Relaxed structures: I41/amd Sn(100) on P4/mmm TaRu(101)

3 cells of Sn(100) on 4 of TaRu(101), with [010] along [010]; the film is strained by +4.2% and −4.9% in the plane and +0.4% along its normal. The learned potential PET-MAD placed the film on the substrate, for up to three pairs of terminations. DFT then relaxed up to 6 Å on each side of the interface, with the rest of the substrate held and the rest of the film rigid, and the same atoms of each slab alone.

The interface (Ru24Sn24Ta24), relaxed in r2SCAN+rVV10:
72
Lattice="6.0837 0 0 0 9.0917 0 0 0 35.84" pbc="T T F"
Ta 0.001 3.039 6.699
Ta 3.042 3.039 6.699
Ta 0.001 7.585 6.699
Ta 3.042 7.585 6.699
Ru 1.524 0.77 6.91
Ru 4.566 0.77 6.91
Ru 1.524 5.316 6.91
Ru 4.566 5.316 6.91
Ta 0 0.764 8.95
Ta 3.042 0.764 8.95
Ru 1.519 3.041 8.963
Ru 4.561 3.041 8.963
Ta 0 5.31 8.95
Ta 3.042 5.31 8.95
Ru 1.519 7.587 8.963
Ru 4.561 7.587 8.963
Ru 1.521 0.712 11.229
Ru 4.563 0.712 11.229
Ta 0 2.985 11.229
Ta 3.042 2.985 11.229
Ru 1.521 5.258 11.229
Ru 4.563 5.258 11.229
Ta 0 7.531 11.229
Ta 3.042 7.531 11.229
Ru 1.52 2.913 13.338
Ru 4.562 2.914 13.34
Ru 1.518 7.49 13.329
Ru 4.56 7.494 13.329
Ta 0 0.618 13.588
Ta 3.04 0.618 13.588
Ta 0.002 5.142 13.579
Ta 3.042 5.142 13.58
Ta 3.033 6.952 15.635
Ta 6.074 6.952 15.635
Ta 3.038 2.405 15.729
Ta 6.077 2.405 15.729
Ru 1.514 0.086 15.876
Ru 4.555 0.083 15.886
Ru 1.514 4.603 15.876
Ru 4.556 4.612 15.87
Ru 1.517 2.329 17.928
Ru 4.559 2.368 17.925
Ru 1.507 6.887 17.857
Ru 4.548 6.886 17.878
Ta 3.035 4.65 18.035
Ta 6.08 4.65 18.036
Ta 3.037 0.067 18.054
Ta 6.078 0.068 18.053
Sn 2.999 6.902 20.229
Sn 6.057 6.912 20.224
Sn 4.562 0.925 20.447
Sn 1.522 3.793 20.425
Sn 1.521 0.837 20.472
Sn 4.564 3.861 20.452
Sn 4.627 6.999 23.175
Sn 1.542 0.781 23.448
Sn 1.542 3.855 23.41
Sn 1.583 6.848 23.402
Sn 4.584 0.887 23.462
Sn 4.584 4.006 23.464
Sn 4.598 2.27 26.384
Sn 1.558 2.558 26.381
Sn 4.598 5.301 26.384
Sn 1.558 5.588 26.381
Sn 4.598 8.331 26.384
Sn 1.558 8.619 26.381
Sn 1.552 0.854 29.179
Sn 4.591 0.951 29.181
Sn 1.552 3.885 29.179
Sn 4.591 3.982 29.181
Sn 1.552 6.915 29.179
Sn 4.591 7.012 29.181

The strained slab of I41/amd Sn(100) alone (Sn24), relaxed in r2SCAN+rVV10:
24
Lattice="6.0837 0 0 0 9.0917 0 0 0 21.6" pbc="T T F"
Sn 4.578 2.524 6.508
Sn 1.536 2.553 6.511
Sn 1.536 5.584 6.51
Sn 4.578 5.554 6.508
Sn 1.537 8.614 6.511
Sn 4.578 8.585 6.509
Sn 1.538 0.945 9.322
Sn 4.58 1.114 9.321
Sn 1.538 3.975 9.321
Sn 4.58 4.144 9.32
Sn 1.538 7.006 9.321
Sn 4.58 7.175 9.321
Sn 4.578 2.386 12.3
Sn 1.538 2.674 12.299
Sn 4.578 5.417 12.3
Sn 1.538 5.704 12.299
Sn 4.578 8.447 12.3
Sn 1.538 8.735 12.299
Sn 1.532 0.97 15.096
Sn 4.572 1.067 15.098
Sn 1.532 4.001 15.096
Sn 4.572 4.098 15.098
Sn 1.532 7.031 15.096
Sn 4.572 7.128 15.098
